Relaxed structures: Pm-3m Cu3Au(110) on Pm-3n Nb3Pt(100)

4 cells of Cu3Au(110) on 3 of Nb3Pt(100), with [001] along [011]; the film is strained by +3.9% and −2.1% in the plane and +0.0% along its normal. The learned potential PET-MAD placed the film on the substrate, for up to three pairs of terminations. DFT then relaxed up to 6 Å on each side of the interface, with the rest of the substrate held and the rest of the film rigid, and the same atoms of each slab alone.

The interface (20 Au, 60 Cu, 45 Nb and 15 Pt atoms), relaxed in r2SCAN+rVV10:
140
Lattice="5.1591 5.1591 0 -10.3182 5.1591 0 0 0 38.4" pbc="T T F"
Nb -9.054 5.174 7.113
Nb -6.424 5.176 7.114
Nb -3.895 5.174 7.113
Nb -1.265 5.176 7.114
Nb 1.264 5.174 7.113
Nb 3.894 5.176 7.114
Pt -2.59 2.593 7.165
Pt 2.569 2.593 7.165
Pt -2.59 7.752 7.165
Nb -5.167 2.59 8.115
Nb -0.007 2.59 8.115
Nb -5.167 7.749 8.115
Pt -0.002 0.004 9.596
Nb -2.584 1.294 9.592
Nb -7.744 3.88 9.591
Nb -2.585 3.88 9.591
Nb 2.574 3.88 9.591
Pt -5.161 5.163 9.596
Pt -0.002 5.163 9.596
Nb -7.743 6.453 9.592
Nb -2.584 6.453 9.592
Nb -5.163 2.582 10.776
Nb -0.004 2.582 10.776
Nb -5.163 7.741 10.776
Pt -2.58 2.579 12.123
Pt 2.58 2.579 12.123
Nb -9.028 5.159 12.123
Nb -6.449 5.159 12.123
Nb -3.869 5.159 12.123
Nb -1.29 5.159 12.123
Nb 1.29 5.159 12.123
Nb 3.869 5.159 12.123
Pt -2.58 7.739 12.123
Nb -5.161 2.586 13.411
Nb -0.003 2.59 13.383
Nb -5.149 7.729 13.387
Nb -2.58 1.289 14.695
Nb -7.732 3.875 14.721
Nb -2.583 3.88 14.688
Nb 2.593 3.872 14.713
Pt -10.309 5.164 14.679
Pt -5.164 5.157 14.691
Pt 0.004 5.166 14.688
Nb -7.736 6.44 14.697
Nb -2.569 6.456 14.722
Nb -5.159 2.585 16.043
Nb 0.017 2.59 15.962
Nb -5.163 7.738 15.979
Pt -2.575 2.65 17.138
Nb 1.317 5.182 17.237
Nb 3.909 5.175 17.248
Pt -7.731 7.691 17.186
Pt -2.576 7.712 17.211
Nb -6.466 5.14 17.273
Nb -1.256 5.148 17.284
Nb -9.058 5.152 17.287
Nb -3.887 5.209 17.252
Nb 0.106 2.545 18.505
Nb -5.228 7.798 18.539
Nb -0.005 7.73 18.622
Cu 2.674 3.782 19.39
Cu -2.999 3.979 19.441
Cu -2.2 6.352 19.535
Au -2.268 1.453 19.569
Cu -7.852 6.474 19.641
Cu -0.037 0.033 19.743
Au -2.932 8.979 19.709
Au 0.247 5.046 19.781
Au -5.309 5.298 19.772
Cu 0.275 2.319 21.062
Cu -5.637 8.175 21.061
Cu -6.073 3.361 21.174
Cu -1.499 3.979 21.235
Cu -3.794 6.642 21.303
Cu 0.999 6.954 21.26
Cu 2.83 4.923 21.396
Au -3.843 4.088 22.298
Cu -5.966 5.769 22.302
Au -1.383 6.372 22.321
Au -7.809 7.66 22.253
Cu -1.935 1.938 22.399
Cu 0.641 4.563 22.395
Au -10.235 5.232 22.364
Cu -3.11 8.672 22.352
Cu -5.49 8.077 23.618
Cu 0.325 2.31 23.692
Cu -6.087 3.547 23.699
Cu -1.636 4.219 23.739
Cu -3.561 6.205 23.745
Cu 0.934 6.861 23.713
Cu 2.951 4.808 23.782
Cu -8.076 5.569 23.76
Cu -0.003 0.044 24.981
Au -1.938 1.979 24.981
Cu 2.576 2.624 24.981
Cu -3.873 3.914 24.981
Au 0.641 4.559 24.981
Au -5.808 5.848 24.981
Cu -1.293 6.493 24.981
Au -3.228 8.428 24.981
Cu 0.319 2.302 26.298
Cu -6.13 3.591 26.298
Cu -1.616 4.236 26.298
Cu 2.898 4.881 26.298
Cu -8.065 5.526 26.298
Cu -3.55 6.171 26.298
Cu 0.964 6.816 26.298
Cu -5.485 8.106 26.298
Au -0.003 0.044 27.591
Cu -1.939 1.978 27.616
Au 2.577 2.624 27.591
Au -3.872 3.914 27.591
Cu 0.641 4.558 27.616
Cu -5.808 5.848 27.616
Au -1.293 6.493 27.591
Cu -3.229 8.427 27.616
Cu 0.295 2.324 28.87
Cu -6.154 3.614 28.87
Cu -1.595 4.213 28.871
Cu 2.874 4.904 28.87
Cu -8.043 5.503 28.871
Cu -3.575 6.194 28.87
Cu 0.985 6.793 28.871
Cu -5.464 8.083 28.871
Cu -0.006 0.043 30.224
Cu 2.573 2.623 30.224
Cu -3.875 3.912 30.224
Cu -1.296 6.492 30.224
Au -1.94 1.978 30.316
Au 0.639 4.558 30.316
Au -5.81 5.848 30.316
Au -3.23 8.427 30.316
Cu 0.416 2.2 31.325
Cu -6.032 3.49 31.325
Cu -1.72 4.335 31.325
Cu 2.996 4.779 31.325
Cu -8.169 5.625 31.325
Cu -3.453 6.069 31.325
Cu 0.86 6.915 31.325
Cu -5.589 8.204 31.325

The strained slab of Pm-3m Cu3Au(110) alone (20 Au and 60 Cu atoms), relaxed in r2SCAN+rVV10:
80
Lattice="5.1591 5.1591 0 -10.3182 5.1591 0 0 0 25.6" pbc="T T F"
Au -1.916 1.991 7.02
Au 0.664 4.57 7.02
Au -5.785 5.86 7.02
Au -3.206 8.44 7.02
Cu 0.019 0.056 7.072
Cu 2.598 2.636 7.072
Cu -3.851 3.926 7.072
Cu -1.271 6.505 7.072
Cu 0.352 2.302 8.265
Cu -6.097 3.592 8.265
Cu -1.604 4.259 8.265
Cu 2.932 4.882 8.265
Cu -8.053 5.549 8.265
Cu -3.517 6.172 8.265
Cu 0.975 6.839 8.265
Cu -5.473 8.129 8.265
Au 0.019 0.056 9.629
Cu -1.915 1.991 9.612
Au 2.599 2.636 9.629
Au -3.85 3.925 9.629
Cu 0.664 4.57 9.612
Cu -5.785 5.86 9.612
Au -1.27 6.505 9.629
Cu -3.205 8.44 9.612
Cu 0.334 2.323 10.914
Cu -6.115 3.613 10.914
Cu -1.584 4.238 10.914
Cu 2.913 4.903 10.914
Cu -8.033 5.528 10.914
Cu -3.536 6.193 10.914
Cu 0.995 6.818 10.914
Cu -5.454 8.108 10.914
Cu 0.02 0.056 12.234
Au -1.914 1.991 12.234
Cu 2.6 2.636 12.234
Cu -3.849 3.926 12.234
Au 0.665 4.571 12.234
Au -5.784 5.861 12.234
Cu -1.27 6.505 12.234
Au -3.204 8.44 12.234
Cu 0.343 2.314 13.551
Cu -6.106 3.603 13.551
Cu -1.592 4.248 13.551
Cu 2.922 4.893 13.551
Cu -8.041 5.538 13.551
Cu -3.527 6.183 13.551
Cu 0.988 6.828 13.551
Cu -5.461 8.118 13.551
Au 0.021 0.056 14.844
Au 2.6 2.636 14.844
Au -3.849 3.926 14.844
Au -1.269 6.505 14.844
Cu -1.915 1.99 14.87
Cu 0.664 4.57 14.87
Cu -5.785 5.86 14.87
Cu -3.205 8.439 14.87
Cu 0.318 2.336 16.123
Cu -6.131 3.626 16.123
Cu -1.571 4.226 16.124
Cu 2.898 4.916 16.123
Cu -8.02 5.515 16.124
Cu -3.551 6.206 16.123
Cu 1.009 6.805 16.124
Cu -5.44 8.095 16.124
Cu 0.018 0.055 17.477
Cu 2.597 2.635 17.477
Cu -3.852 3.924 17.477
Cu -1.272 6.504 17.477
Au -1.917 1.99 17.569
Au 0.663 4.57 17.569
Au -5.786 5.86 17.569
Au -3.206 8.439 17.569
Cu 0.44 2.212 18.578
Cu -6.009 3.502 18.578
Cu -1.696 4.347 18.578
Cu 3.02 4.791 18.578
Cu -8.145 5.637 18.578
Cu -3.429 6.081 18.578
Cu 0.883 6.927 18.578
Cu -5.565 8.216 18.578

The interface (20 Au, 60 Cu, 45 Nb and 15 Pt atoms), relaxed in r2SCAN+rVV10:
140
Lattice="5.1591 5.1591 0 -10.3182 5.1591 0 0 0 38.4" pbc="T T F"
Nb -9.054 5.174 7.034
Nb -6.424 5.176 7.035
Nb -3.895 5.174 7.034
Nb -1.265 5.176 7.035
Nb 1.264 5.174 7.034
Nb 3.894 5.176 7.035
Pt -2.59 2.593 7.085
Pt 2.569 2.593 7.085
Pt -2.59 7.752 7.085
Nb -5.167 2.59 8.036
Nb -0.007 2.59 8.036
Nb -5.167 7.749 8.036
Pt -0.002 0.004 9.517
Nb -2.584 1.294 9.512
Nb -7.744 3.88 9.512
Nb -2.585 3.88 9.512
Nb 2.574 3.88 9.512
Pt -5.161 5.163 9.517
Pt -0.002 5.163 9.517
Nb -7.743 6.453 9.512
Nb -2.584 6.453 9.512
Nb -5.163 2.582 10.697
Nb -0.004 2.582 10.697
Nb -5.163 7.741 10.697
Pt -2.58 2.579 12.044
Pt 2.58 2.579 12.044
Nb -9.028 5.159 12.044
Nb -6.449 5.159 12.044
Nb -3.869 5.159 12.044
Nb -1.29 5.159 12.044
Nb 1.29 5.159 12.044
Nb 3.869 5.159 12.044
Pt -2.58 7.739 12.044
Nb -5.162 2.589 13.319
Nb 0.004 2.576 13.307
Nb -5.155 7.739 13.319
Nb -7.737 3.881 14.649
Nb -2.581 3.881 14.58
Nb 2.591 3.865 14.626
Pt -10.301 5.16 14.615
Pt -5.177 5.166 14.637
Pt 0.004 5.159 14.597
Nb -7.733 6.44 14.64
Nb 2.578 6.445 14.587
Nb -2.577 6.457 14.645
Nb -0.008 2.576 15.896
Nb -5.173 7.742 15.907
Nb -0.027 7.743 15.907
Pt -2.584 2.607 16.996
Pt 2.562 2.565 17.106
Nb 1.313 5.166 17.148
Pt -2.619 7.79 17.133
Nb 3.919 5.141 17.193
Nb -3.883 5.179 17.17
Nb -1.23 5.155 17.195
Nb -9.032 5.186 17.262
Nb -6.418 5.152 17.346
Nb -0.013 2.686 18.448
Nb -5.213 7.707 18.493
Nb -0.074 7.737 18.491
Cu -2.467 1.32 19.163
Cu -2.855 3.804 19.22
Cu -2.389 6.38 19.227
Cu 2.562 3.823 19.355
Cu -3.053 8.936 19.521
Cu -0.052 0.351 19.646
Cu 0.456 5.168 19.629
Cu -4.87 5.256 19.689
Au -7.683 6.351 19.78
Cu -6.278 3.788 20.917
Au -4.142 2.214 20.998
Cu 0.428 2.786 20.964
Au -5.574 8.581 21.035
Au -1.573 4.767 21.065
Cu 2.911 5.343 21.148
Cu -3.635 6.915 21.087
Cu -6.002 6.186 21.963
Cu -3.953 4.53 22.144
Cu 0.088 0.584 22.218
Cu -1.867 2.46 22.235
Cu 2.546 2.999 22.213
Cu -3.259 9.109 22.218
Cu 0.665 5.101 22.308
Cu -1.283 6.969 22.346
Cu -8.053 6.05 23.542
Cu -4.166 2.212 23.594
Au 0.332 2.815 23.584
Au -6.147 4.124 23.553
Cu -1.658 4.733 23.613
Au 2.916 5.386 23.632
Au -3.605 6.703 23.599
Cu -5.502 8.62 23.602
Cu -0.011 0.565 24.88
Cu -1.946 2.5 24.88
Cu 2.568 3.145 24.88
Cu -3.881 4.435 24.88
Cu 0.634 5.08 24.88
Cu -5.815 6.369 24.88
Cu -1.301 7.014 24.88
Cu -3.236 8.949 24.88
Au -4.203 2.178 26.198
Cu 0.311 2.822 26.198
Cu -6.138 4.112 26.198
Au -1.623 4.757 26.198
Cu 2.891 5.402 26.198
Au -8.072 6.047 26.198
Cu -3.558 6.692 26.198
Au -5.493 8.627 26.198
Cu -0.008 0.561 27.508
Cu -1.951 2.503 27.508
Cu 2.572 3.14 27.508
Cu -3.877 4.43 27.508
Cu 0.629 5.083 27.508
Cu -5.82 6.373 27.508
Cu -1.298 7.01 27.508
Cu -3.241 8.952 27.508
Cu -4.206 2.174 28.811
Au 0.311 2.821 28.788
Au -6.138 4.111 28.788
Cu -1.627 4.753 28.811
Au 2.891 5.401 28.788
Cu -8.075 6.043 28.811
Au -3.558 6.691 28.788
Cu -5.496 8.623 28.811
Cu -0.014 0.566 30.163
Cu -1.946 2.495 30.164
Cu 2.565 3.145 30.163
Cu -3.884 4.435 30.163
Cu 0.634 5.075 30.164
Cu -5.815 6.365 30.164
Cu -1.304 7.014 30.163
Cu -3.236 8.944 30.164
Cu 0.307 2.82 31.342
Cu -6.141 4.11 31.342
Cu 2.887 5.399 31.342
Cu -3.562 6.689 31.342
Au -4.206 2.177 31.411
Au -1.626 4.757 31.411
Au -8.075 6.046 31.411
Au -5.496 8.626 31.411

The strained slab of Pm-3m Cu3Au(110) alone (20 Au and 60 Cu atoms), relaxed in r2SCAN+rVV10:
80
Lattice="5.1591 5.1591 0 -10.3182 5.1591 0 0 0 25.6" pbc="T T F"
Cu -0.11 0.658 7.025
Cu -1.846 2.393 7.024
Cu 2.475 3.234 7.022
Cu -3.977 4.527 7.025
Cu 0.74 4.971 7.023
Cu -5.711 6.265 7.023
Cu -1.4 7.107 7.025
Cu -3.135 8.841 7.022
Au -4.201 2.171 8.032
Au -1.616 4.75 8.029
Au -8.068 6.038 8.028
Au -5.49 8.623 8.032
Cu 0.316 2.813 8.121
Cu -6.136 4.107 8.123
Cu 2.893 5.394 8.125
Cu -3.555 6.685 8.124
Cu 0.021 0.536 9.479
Cu -1.964 2.519 9.476
Cu 2.596 3.113 9.476
Cu -3.85 4.404 9.475
Cu 0.615 5.096 9.476
Cu -5.836 6.389 9.476
Cu -1.274 6.982 9.477
Cu -3.256 8.967 9.476
Cu -4.199 2.171 10.729
Cu -1.62 4.75 10.729
Cu -8.064 6.041 10.727
Cu -5.488 8.621 10.729
Au 0.316 2.818 10.755
Au -6.131 4.107 10.754
Au 2.897 5.397 10.755
Au -3.553 6.686 10.755
Cu -0.006 0.561 12.046
Cu -1.94 2.496 12.046
Cu 2.574 3.14 12.046
Cu -3.875 4.43 12.046
Cu 0.639 5.075 12.046
Cu -5.81 6.365 12.046
Cu -1.296 7.01 12.046
Cu -3.23 8.944 12.046
Au -4.198 2.173 13.364
Cu 0.317 2.818 13.364
Cu -6.132 4.108 13.364
Au -1.618 4.753 13.364
Cu 2.896 5.398 13.364
Au -8.067 6.043 13.364
Cu -3.553 6.687 13.364
Au -5.487 8.622 13.364
Cu -0.003 0.556 14.674
Cu -1.945 2.499 14.674
Cu 2.577 3.136 14.674
Cu -3.872 4.426 14.674
Cu 0.634 5.078 14.674
Cu -5.815 6.368 14.674
Cu -1.292 7.005 14.674
Cu -3.235 8.948 14.674
Cu -4.201 2.169 15.977
Au 0.317 2.817 15.954
Au -6.132 4.107 15.954
Cu -1.621 4.749 15.977
Au 2.896 5.397 15.954
Cu -8.07 6.039 15.977
Au -3.553 6.686 15.954
Cu -5.49 8.618 15.977
Cu -0.009 0.561 17.329
Cu -1.94 2.491 17.33
Cu 2.571 3.14 17.329
Cu -3.878 4.43 17.329
Cu 0.639 5.07 17.33
Cu -5.81 6.36 17.33
Cu -1.299 7.01 17.329
Cu -3.23 8.94 17.33
Cu 0.313 2.816 18.508
Cu -6.136 4.105 18.508
Cu 2.892 5.395 18.508
Cu -3.557 6.685 18.508
Au -4.2 2.173 18.578
Au -1.621 4.752 18.578
Au -8.07 6.042 18.578
Au -5.49 8.621 18.578

The interface (20 Au, 60 Cu, 45 Nb and 15 Pt atoms), relaxed in r2SCAN+rVV10:
140
Lattice="5.1591 5.1591 0 -10.3182 5.1591 0 0 0 38.4" pbc="T T F"
Nb -0.014 2.563 6.811
Nb -5.173 7.723 6.811
Nb -0.014 7.723 6.811
Pt -5.163 5.148 7.909
Pt -0.004 5.148 7.909
Pt -5.163 10.307 7.909
Nb -2.588 1.307 8.018
Nb -2.583 3.851 8.012
Nb 2.576 3.851 8.012
Nb -7.747 6.466 8.018
Nb -2.588 6.466 8.018
Nb -2.583 9.01 8.012
Nb 0.001 2.571 9.237
Nb -5.158 7.73 9.237
Nb 0.001 7.73 9.237
Pt -2.576 2.578 10.532
Nb -9.027 5.154 10.474
Nb -6.446 5.157 10.479
Nb -3.867 5.154 10.474
Nb -1.287 5.157 10.479
Nb 1.292 5.154 10.474
Nb 3.872 5.156 10.479
Pt -7.735 7.737 10.532
Pt -2.576 7.737 10.532
Nb -5.154 2.58 11.826
Nb 0.005 2.58 11.826
Nb -5.154 7.739 11.826
Pt 0 0 13.075
Nb -2.58 1.29 13.075
Nb -7.739 3.869 13.075
Nb -2.579 3.869 13.075
Nb 2.579 3.869 13.075
Pt -5.159 5.159 13.075
Pt 0 5.159 13.075
Nb -7.739 6.449 13.075
Nb -2.58 6.449 13.075
Nb -5.147 2.579 14.388
Nb -0.006 2.568 14.425
Nb -5.154 7.743 14.363
Pt 2.567 2.623 15.617
Nb -9.023 5.149 15.634
Nb -6.462 5.124 15.597
Nb -1.291 5.133 15.625
Nb -3.854 5.162 15.614
Nb 1.298 5.177 15.639
Pt -2.578 2.578 15.711
Nb 3.85 5.168 15.66
Pt -2.559 7.733 15.674
Nb -5.12 7.769 16.919
Nb -5.176 2.594 16.972
Nb 0.013 2.511 17.073
Pt -5.108 5.129 18.04
Pt -0.026 5.149 18.016
Nb -7.499 6.435 18.006
Pt 5.074 5.082 18.108
Nb 2.452 3.865 18.237
Nb -2.54 1.334 18.325
Nb -2.608 3.888 18.269
Nb -2.575 6.5 18.263
Nb -2.682 9.037 18.318
Au -5.045 7.631 19.648
Cu -0.463 3.013 19.708
Au -5.204 2.76 19.754
Au -9.014 6.462 20.13
Cu 3.68 4.414 20.343
Cu -6.443 5.053 20.28
Cu 1.192 5.633 20.272
Cu -3.958 5.37 20.424
Au -1.379 5.284 20.503
Cu -2.557 7.76 20.845
Cu -2.774 2.877 20.857
Cu -0.99 1.224 21.441
Cu 1.589 3.594 21.414
Cu -4.343 9.502 21.4
Cu -6.915 7.15 21.452
Cu -4.652 3.869 22.134
Cu -0.641 7 22.25
Au -0.729 3.473 22.611
Au -4.575 7.173 22.561
Cu 1.195 1.401 22.727
Cu 3.825 4.115 22.731
Au -7.145 4.619 22.653
Cu -2.69 5.351 22.689
Au 1.826 6.021 22.666
Cu -1.066 1.197 24
Cu -2.994 3.091 23.954
Cu 1.535 3.71 23.967
Cu -6.839 6.937 23.972
Cu -2.368 7.582 23.994
Cu -4.258 9.459 23.981
Cu -4.983 5.105 24.116
Cu -0.341 5.561 24.112
Au 1.207 1.458 25.289
Au -5.242 2.748 25.289
Cu -0.727 3.393 25.289
Au 3.787 4.038 25.289
Cu -7.176 4.683 25.289
Au -2.662 5.328 25.289
Cu 1.852 5.973 25.289
Cu -4.597 7.262 25.289
Cu -1.05 1.136 26.607
Cu -2.985 3.071 26.607
Cu 1.53 3.715 26.607
Cu -4.919 5.005 26.607
Cu -0.405 5.65 26.607
Cu -6.854 6.94 26.607
Cu -2.34 7.585 26.607
Cu -4.274 9.519 26.607
Cu 1.206 1.458 27.925
Cu -5.242 2.747 27.925
Au -0.727 3.393 27.9
Cu 3.786 4.037 27.925
Au -7.176 4.683 27.9
Cu -2.663 5.327 27.925
Au 1.853 5.972 27.9
Au -4.596 7.262 27.9
Cu -1.029 1.113 29.179
Cu -3.009 3.093 29.179
Cu 1.551 3.693 29.179
Cu -4.898 4.982 29.179
Cu -0.429 5.673 29.179
Cu -6.878 6.963 29.179
Cu -2.319 7.562 29.179
Cu -4.298 9.542 29.179
Cu -0.73 3.392 30.533
Cu -7.179 4.681 30.533
Cu 1.849 5.971 30.533
Cu -4.599 7.261 30.533
Au 1.205 1.458 30.624
Au -5.244 2.747 30.624
Au 3.785 4.037 30.624
Au -2.664 5.327 30.624
Cu -1.154 1.235 31.634
Cu -2.887 2.969 31.634
Cu 1.426 3.814 31.634
Cu -5.023 5.104 31.634
Cu -0.307 5.548 31.634
Cu -6.756 6.838 31.634
Cu -2.444 7.684 31.634
Cu -4.177 9.418 31.634
